Relaxed surfaces of HfBi3Ta11TiO36 (P1)

Miller indices refer to the conventional cell with roughly a = 10.6 Å, b = 7.5 Å, c = 8.2 Å, alpha = 90.0°, beta = 92.5°, gamma = 90.0°. A slab's termination, or an adsorbate's site, needn't be the most stable one. Unless it was free, the lattice is the bulk crystal's, which may come from another functional.

A (10-1) slab (6 Bi, 2 Hf, 72 O, 22 Ta and 2 Ti atoms), relaxed in r2SCAN with the first 44 atoms held:
104
Lattice="7.474 0 0 0.0047 13.0923 0 0 0 27.6839" pbc="T T F"
O 3.733 3.258 11.478
Bi 0.022 6.624 11.552
Ta 1.788 3.567 11.84
O 0.043 12.763 11.772
Ta 5.659 3.58 11.889
O 2.32 11.172 11.901
O 5.187 11.177 11.886
O 7.47 4.317 12.094
Ta 5.718 13.047 12.142
Ta 1.99 13.071 12.303
O 3.744 8.809 12.358
Ta 1.903 9.469 12.429
Ta 5.577 9.463 12.432
O 1.474 1.882 12.502
O 6.015 1.884 12.492
O 3.781 0.272 12.748
Bi 3.633 6.337 12.718
O 0.012 9.985 12.938
O 1.596 7.509 13.294
O 5.946 7.552 13.289
O 2.311 4.476 13.537
O 5.163 4.465 13.546
O 6.177 12.506 14.138
O 1.366 12.522 14.156
O 5.445 9.842 14.445
O 2.042 9.828 14.451
O 3.746 7.547 14.895
Hf 0.027 10.856 14.925
O 7.472 3.797 15.052
O 5.215 2.173 15.223
Ta 5.685 7.782 15.242
O 2.249 2.134 15.263
Ta 1.804 7.776 15.327
Ta 1.844 4.035 15.441
O 0.012 8.662 15.449
Ta 5.567 4.104 15.476
O 3.731 12.795 15.579
Ta 5.552 0.426 15.7
Ti 1.891 0.454 15.725
O 1.483 6.022 15.716
O 6.022 6.038 15.7
O 3.735 4.412 15.908
Bi 3.729 10.538 15.926
O 0.006 0.814 16.106
O 6.219 4.365 7.562
O 6.039 1.414 7.793
O 1.534 4.159 7.755
O 1.401 1.432 7.858
O 3.681 13.02 7.863
O 2.096 7.224 8.14
O 5.395 7.199 8.238
O 2.101 10.78 8.324
O 5.361 10.815 8.32
Hf 7.293 2.873 8.38
O 7.472 9.001 8.353
O 7.446 12.403 8.491
Ta 5.526 12.803 8.488
Bi 3.05 2.745 8.575
Ta 1.849 12.705 8.564
O 3.718 4.954 8.875
Ti 1.873 5.615 8.935
Ta 1.856 8.984 8.895
Ta 5.613 9.025 8.901
Ta 5.58 5.454 8.959
O 0.046 5.888 9.415
O 3.735 8.936 9.351
O 6.091 3.425 9.921
O 1.394 3.062 9.967
O 5.251 0.194 10.234
O 2.211 0.134 10.275
O 1.371 8.688 10.717
O 6.125 8.732 10.709
O 2.12 5.631 10.954
O 5.377 5.676 10.985
O 1.422 11.34 16.507
O 6.045 11.424 16.48
O 5.223 8.425 17.026
O 2.298 8.406 17.07
O 1.514 3.928 17.397
O 5.981 3.904 17.396
O 2.182 0.579 17.637
O 5.287 0.588 17.644
O 3.745 11.286 18.045
Bi 0.041 1.579 18.415
Ta 1.85 11.728 18.595
Ta 5.627 11.727 18.626
O 7.475 12.438 18.756
O 0.019 7.946 18.93
Ta 1.952 8.166 18.916
Ta 5.565 8.157 18.862
Ta 1.819 4.38 19.172
Ta 5.677 4.356 19.174
O 5.367 6.322 19.245
O 2.134 6.33 19.323
O 5.946 10.031 19.336
Bi 3.715 1.267 19.397
O 3.747 4.155 19.435
O 1.561 10.036 19.355
O 3.764 8.473 19.517
O 0.011 4.747 19.74
O 1.621 2.587 19.802
O 5.886 2.581 19.802
O 2.403 12.715 20.029
O 5.059 12.702 20.046

A (10-1) slab (6 Bi, 2 Hf, 72 O, 22 Ta and 2 Ti atoms), relaxed in r2SCAN with the first 44 atoms held:
104
Lattice="7.474 0 0 0.0047 13.0923 0 0 0 27.8563" pbc="T T F"
O 3.746 7.547 11.625
Hf 0.027 10.856 11.655
O 7.472 3.797 11.782
O 2.249 2.134 11.993
O 5.215 2.173 11.953
Ta 5.685 7.782 11.972
Ta 1.804 7.776 12.057
Ta 1.844 4.035 12.171
Ta 5.567 4.104 12.206
O 0.012 8.662 12.179
O 3.731 12.795 12.309
Ta 5.552 0.426 12.43
O 1.483 6.022 12.446
O 6.022 6.038 12.43
Ti 1.891 0.454 12.455
O 3.735 4.412 12.638
Bi 3.729 10.538 12.656
O 0.006 0.814 12.836
O 1.408 11.442 13.277
O 6.062 11.488 13.26
O 2.324 8.567 13.718
O 5.202 8.593 13.678
O 1.42 3.73 14.148
O 6.06 3.742 14.138
O 2.147 0.679 14.431
O 5.321 0.665 14.407
O 3.738 11.466 14.846
Bi 0.023 1.74 14.92
O 0.044 7.879 15.14
Ta 1.793 11.775 15.208
O 2.321 6.288 15.269
O 5.187 6.292 15.254
Ta 5.664 11.788 15.257
Ta 5.719 8.163 15.51
O 7.475 12.525 15.463
O 3.745 3.924 15.726
Ta 1.99 8.186 15.671
Ta 1.903 4.584 15.797
Ta 5.578 4.579 15.8
O 1.479 10.09 15.87
O 6.021 10.092 15.86
Bi 3.633 1.452 16.087
O 3.786 8.48 16.116
O 0.013 5.101 16.306
O 1.336 8.584 7.644
O 6.188 8.592 7.635
O 3.734 3.42 7.862
O 2.167 5.605 7.893
O 5.307 5.586 7.871
O 0.01 3.949 8.134
Bi 0.034 6.927 8.292
O 5.293 11.292 8.291
O 2.241 11.283 8.371
O 0.047 12.838 8.381
O 5.779 1.797 8.493
Ta 1.938 3.749 8.486
Ta 5.55 3.769 8.469
O 1.711 1.81 8.635
O 3.761 8.914 8.999
Ta 5.701 13.055 8.969
Ta 1.889 9.562 9.081
Ta 5.626 9.582 9.052
Ta 1.85 13.047 9.071
Bi 3.723 6.543 9.166
O 3.771 0.155 9.281
O 0.018 10.156 9.656
O 1.517 7.621 10.024
O 6.004 7.63 10.008
O 2.254 4.268 10.231
O 5.255 4.258 10.224
O 1.334 12.586 10.837
O 6.177 12.594 10.779
O 5.469 9.915 11.136
O 2.028 9.905 11.157
O 1.603 2.516 16.601
O 5.944 2.584 16.596
O 5.209 12.541 16.997
O 2.312 12.561 16.965
O 6.07 7.844 17.45
O 1.388 7.752 17.488
O 2.138 4.817 17.782
O 5.361 4.835 17.775
O 3.749 2.39 18.146
Hf 0.091 5.72 18.442
Ta 1.864 2.76 18.745
Ta 5.653 2.8 18.684
O 0.033 3.644 18.816
Ta 1.975 12.144 18.802
Ta 5.586 12.221 18.83
O 2.162 10.314 18.965
O 0.039 12.028 18.962
O 5.421 10.346 19.078
Ti 1.761 8.35 19.201
Ta 5.71 8.378 19.185
O 1.592 1.017 19.292
O 5.952 1.042 19.257
Bi 3.74 5.406 19.522
O 3.815 8.068 19.519
O 3.776 12.48 19.476
O 1.466 6.541 19.695
O 6.163 6.543 19.686
O 0.066 8.804 19.768
O 5.078 3.712 20.14
O 2.442 3.706 20.179

A (101) slab (6 Bi, 2 Hf, 72 O, 22 Ta and 2 Ti atoms), relaxed in r2SCAN with the first 42 atoms held:
104
Lattice="7.474 0 0 0.0056 13.6862 0 0 0 27.3213" pbc="T T F"
O 1.404 9.086 11.53
O 6.058 9.081 11.481
Hf 0.023 7.371 11.704
Ta 1.789 11.04 11.676
Ta 5.66 11.091 11.675
O 3.73 1.505 11.844
O 3.734 10.614 11.887
Ta 5.563 1.012 12.038
Ta 1.84 0.961 12.096
O 0.008 5.231 12.067
O 7.467 0.526 12.233
Bi 3.724 8.264 12.257
Ta 1.898 4.612 12.444
Ta 5.573 4.614 12.45
O 2.037 6.661 12.587
O 5.44 6.658 12.572
O 1.415 2.805 12.873
O 6.055 2.798 12.859
O 3.74 4.383 13.067
O 1.475 11.273 13.471
O 6.016 11.264 13.467
O 2.244 0.326 13.897
O 5.21 0.297 13.85
O 0.008 7.346 13.96
O 2.32 8.816 14.426
O 5.198 8.783 14.391
O 5.942 4.981 14.512
O 1.592 4.976 14.556
Ta 5.681 6.931 14.763
Ta 1.799 7.012 14.79
O 3.742 6.538 14.908
Bi 0.018 3.071 14.99
O 3.782 11.121 15.093
Ta 5.714 10.456 15.253
Ta 1.986 10.618 15.27
O 0.001 0.824 15.382
O 0.039 10.028 15.439
Ti 1.887 0.367 15.639
Bi 3.628 4.132 15.553
Ta 5.547 0.336 15.66
O 2.142 2.338 15.901
O 5.316 2.312 15.908
O 5.134 8.545 7.567
O 0.097 1.765 7.744
O 2.04 7.365 7.973
O 5.542 3.502 8.08
O 3.774 1.32 8.23
O 2.122 3.665 8.19
O 5.952 13.354 8.329
Ta 5.757 1.592 8.444
O 0.075 5.35 8.362
Ta 1.857 1.825 8.496
O 3.934 5.703 8.459
O 1.642 13.364 8.455
Bi 7.467 11.79 8.667
Ta 1.912 5.578 8.825
Ta 5.647 5.205 8.919
O 0.068 9.151 9.005
Ta 5.554 8.749 9.241
Bi 3.515 12.491 9.228
Ti 1.806 8.576 9.298
O 2.182 10.743 9.552
O 5.347 10.743 9.581
O 6.138 6.934 9.96
O 3.708 8.394 10.051
O 5.978 1.727 10.243
O 1.292 6.943 10.179
O 1.572 1.798 10.295
O 5.286 4.447 10.617
O 2.262 4.696 10.627
O 0.013 11.556 10.945
O 2.349 12.91 11.234
O 5.168 12.923 11.275
O 1.357 12.307 16.209
O 6.18 12.25 16.206
O 3.697 13.664 16.443
O 5.913 6.964 16.632
O 1.553 6.874 16.652
O 2.177 9.785 17.068
O 5.298 9.814 17.097
O 2.277 4.546 17.159
O 0.013 2.96 17.421
O 5.23 4.448 17.642
O 6.057 0.628 17.802
Hf 7.434 12.75 17.882
O 1.439 0.721 18.07
Ta 1.817 2.881 18.067
Ta 5.655 2.603 18.198
O 3.643 2.109 18.413
Ta 5.597 6.283 18.368
Ta 1.85 6.057 18.482
Bi 3.341 13.452 18.565
O 1.603 11.856 18.844
O 7.364 5.935 18.881
O 3.705 6.056 18.881
Ta 1.904 9.789 18.868
Ta 5.558 9.908 18.897
O 6.028 11.805 18.938
O 1.905 7.879 19.143
O 5.497 7.986 19.22
O 0.03 9.752 19.257
O 1.711 4.141 19.416
O 3.723 10.158 19.543
O 6.118 2.688 19.867

A (20-1) slab (9 Bi, 3 Hf, 108 O, 33 Ta and 3 Ti atoms), relaxed in r2SCAN with the first 60 atoms held:
156
Lattice="7.474 0 0 0.0043 19.1631 0 0 0 28.5034" pbc="T T F"
O 7.47 10.962 11.816
O 0.007 1.594 11.933
O 6.172 5.654 12.035
O 1.36 5.663 12.058
Bi 0.022 13.314 12.107
O 1.419 15.448 12.072
O 6.059 15.463 12.067
Hf 0.022 3.834 12.202
Bi 3.724 3.188 13.03
Bi 3.632 12.64 13.101
O 2.31 10.611 13.225
O 5.162 10.598 13.229
O 2.319 0.972 13.344
O 5.197 1.01 13.316
O 3.726 5.426 13.487
O 3.744 15.084 13.62
O 1.403 3.822 13.926
O 6.057 3.87 13.926
Ti 1.891 6.08 13.884
Ta 5.551 6.063 13.851
Ta 1.902 15.679 13.915
Ta 5.577 15.673 13.916
O 2.249 7.816 14.032
O 5.214 7.866 14.009
O 1.596 13.54 14.048
O 2.32 17.46 14.009
O 5.187 17.469 13.997
O 5.946 13.582 14.058
O 0.006 6.286 14.367
O 7.471 9.45 14.411
O 0.043 18.997 14.44
O 0.012 15.987 14.571
Ta 1.844 9.538 14.858
Ta 5.567 9.591 14.915
Ta 5.718 19.135 14.885
Ta 1.99 19.101 15.044
O 3.733 3.301 15.406
O 3.734 9.73 15.426
O 3.781 0.059 15.563
O 3.746 13.021 15.563
O 2.147 5.607 15.815
O 5.32 5.602 15.788
O 1.482 11.307 15.805
O 6.022 11.328 15.795
O 1.474 1.655 15.89
O 6.015 1.66 15.882
Ta 1.788 3.465 15.853
Ta 5.659 3.461 15.904
O 2.041 15.315 15.936
O 5.444 15.331 15.935
Ta 1.803 13.086 16.047
Ta 5.684 13.122 15.969
O 7.47 4.08 16.352
O 0.012 13.876 16.468
Bi 0.022 6.433 16.642
O 1.42 8.567 16.607
O 6.06 8.581 16.602
O 1.365 17.945 16.593
O 6.177 17.936 16.571
Hf 0.027 16.116 16.737
O 5.997 12.515 7.59
O 1.471 12.559 7.635
O 1.356 2.873 7.669
O 6.171 2.879 7.668
Bi 0.026 1.221 7.867
Hf 0.043 11.404 8.205
Bi 3.704 9.532 8.593
Bi 3.722 0.062 8.694
O 5.196 8.057 8.813
O 2.339 7.99 8.881
O 2.279 17.724 8.852
O 5.19 17.732 8.861
O 3.67 12.372 9.042
O 3.76 2.861 9.169
O 2.231 5.212 9.312
O 5.289 5.237 9.251
Ta 5.382 13.013 9.328
Ti 2.008 13.11 9.329
Ta 1.929 3.399 9.37
Ta 5.59 3.425 9.358
O 1.432 10.565 9.449
O 2.218 14.85 9.375
O 5.256 14.843 9.38
O 5.963 10.742 9.474
O 1.456 1.226 9.584
O 6.052 1.229 9.564
O 0.003 12.904 9.721
O 0.03 6.772 9.909
O 7.473 16.387 9.895
O 0.016 3.707 10.109
Ta 5.62 6.906 10.223
Ta 1.924 6.855 10.335
Ta 1.891 16.54 10.281
Ta 5.598 16.562 10.296
O 3.729 10.073 10.762
O 3.743 0.607 10.879
O 3.789 6.859 10.94
O 3.739 16.591 10.912
Ta 1.782 10.29 11.341
O 2.153 12.526 11.312
O 5.294 12.534 11.301
O 2.083 3.004 11.414
O 5.407 3.016 11.398
O 1.497 8.505 11.449
O 6.012 8.524 11.394
Ta 5.668 10.303 11.375
O 1.433 18.184 11.415
O 6.055 18.203 11.407
Ta 1.777 0.79 11.516
Ta 5.71 0.818 11.456
Bi 3.695 5.976 17.425
Bi 3.735 15.657 17.441
O 2.252 3.688 17.806
O 5.226 3.728 17.821
O 5.278 13.264 17.93
O 3.737 8.138 18.02
O 2.237 13.251 17.959
O 3.768 17.724 17.974
O 1.365 15.907 18.44
O 6.11 15.96 18.439
Ta 1.876 8.815 18.547
Ta 5.604 8.803 18.54
Ti 1.854 18.434 18.52
Ta 5.643 18.429 18.473
O 1.686 6.44 18.633
O 5.316 1.044 18.692
O 5.791 6.469 18.653
O 5.336 10.601 18.743
O 2.158 0.992 18.754
O 7.474 8.702 18.822
O 2.154 10.603 18.776
O 0.026 18.405 18.779
Ta 1.931 2.821 19.417
Ta 5.557 2.883 19.45
Ta 5.569 12.405 19.543
O 7.47 2.497 19.564
Ta 1.937 12.416 19.594
O 0.013 12.02 19.708
O 3.749 2.662 20.105
O 3.761 12.176 20.223
O 3.75 15.59 20.153
Ta 1.759 15.896 20.254
Ta 5.719 15.859 20.261
O 2.148 17.734 20.258
O 5.355 17.746 20.265
O 2.134 8.245 20.378
O 5.34 8.278 20.399
O 1.702 4.395 20.496
O 5.789 4.42 20.521
Ta 1.825 6.336 20.514
Ta 5.646 6.383 20.52
O 5.815 13.949 20.633
O 1.701 13.952 20.663
O 3.738 6.161 20.962
O 7.474 16.082 21.035
O 0.005 6.519 21.197
